Relaxed structures: Fm-3m Ni(111) on P-3m1 Ag2BaS2(0001)

3 cells of Ni(111) on 1 of Ag2BaS2(0001), with [11-2] along [11-20]; the film is strained by +2.5% and +2.5% in the plane and −2.7% along its normal. The learned potential PET-MAD placed the film on the substrate, for up to three pairs of terminations. DFT then relaxed up to 6 Å on each side of the interface, with the rest of the substrate held and the rest of the film rigid, and the same atoms of each slab alone.

The interface (8 Ag, 4 Ba, 18 Ni and 8 S atoms), relaxed in r2SCAN+rVV10:
38
Lattice="4.3526 0 0 -2.1763 3.7695 0 0 0 51.84" pbc="T T F"
Ag 2.178 1.256 6.632
S 0.001 2.513 7.104
Ba 0.002 0 9.033
S 2.179 1.255 10.876
Ag 0 2.513 11.76
Ag 2.176 1.256 13.54
S 0 2.513 14.408
Ba 0 0 16.252
S 2.176 1.256 18.095
Ag 0 2.513 18.963
Ag 2.176 1.256 20.743
S 0 2.513 21.611
Ba 0 0 23.455
S 2.176 1.256 25.298
Ag 0 2.513 26.166
Ag 2.176 1.256 27.946
S 0.001 2.506 28.807
Ba 2.177 3.76 30.643
S 2.177 1.243 32.508
Ag 0.003 2.494 33.29
Ni 1.449 0 35.466
Ni 3.623 1.204 35.466
Ni 1.488 2.495 35.464
Ni 0.73 1.239 37.411
Ni -1.432 2.491 37.412
Ni 0.735 3.738 37.41
Ni 2.192 1.239 39.374
Ni 0.015 2.496 39.386
Ni -2.162 3.753 39.377
Ni -0.707 1.246 41.357
Ni 1.47 2.503 41.357
Ni -0.707 3.759 41.357
Ni 0.744 1.246 43.306
Ni -1.432 2.503 43.306
Ni 0.744 3.759 43.306
Ni 2.195 1.246 45.255
Ni 0.019 2.503 45.255
Ni -2.158 3.759 45.255

The slab of P-3m1 Ag2BaS2(0001) alone (8 Ag, 4 Ba and 8 S atoms), relaxed in r2SCAN+rVV10:
20
Lattice="4.3526 0 0 -2.1763 3.7695 0 0 0 40.32" pbc="T T F"
Ag 2.178 1.256 6.944
S 0.001 2.513 7.416
Ba 0.002 0 9.345
S 2.179 1.255 11.188
Ag 0 2.513 12.072
Ag 2.176 1.256 13.852
S 0 2.513 14.72
Ba 0 0 16.564
S 2.176 1.256 18.407
Ag 0 2.513 19.275
Ag 2.176 1.256 21.055
S 0 2.513 21.923
Ba 0 0 23.767
S 2.176 1.256 25.61
Ag 0 2.513 26.478
Ag 2.176 1.256 28.258
S 0.002 2.51 29.136
Ba -2.174 3.768 30.978
S 2.178 1.254 32.908
Ag 0.002 2.512 33.376

The strained slab of Fm-3m Ni(111) alone (18 Ni atoms), relaxed in r2SCAN+rVV10:
18
Lattice="4.3526 0 0 -2.1763 3.7695 0 0 0 23.04" pbc="T T F"
Ni -0.712 1.237 6.61
Ni 1.464 2.493 6.61
Ni -0.712 3.75 6.61
Ni 0.737 1.234 8.553
Ni 2.914 2.491 8.553
Ni 0.737 3.748 8.553
Ni 2.19 1.238 10.519
Ni 0.014 2.494 10.519
Ni -2.163 3.75 10.519
Ni -0.713 1.236 12.494
Ni 1.463 2.492 12.494
Ni -0.713 3.749 12.494
Ni 0.738 1.236 14.443
Ni -1.438 2.492 14.443
Ni 0.738 3.749 14.443
Ni 2.189 1.236 16.392
Ni 0.012 2.492 16.392
Ni -2.164 3.749 16.392
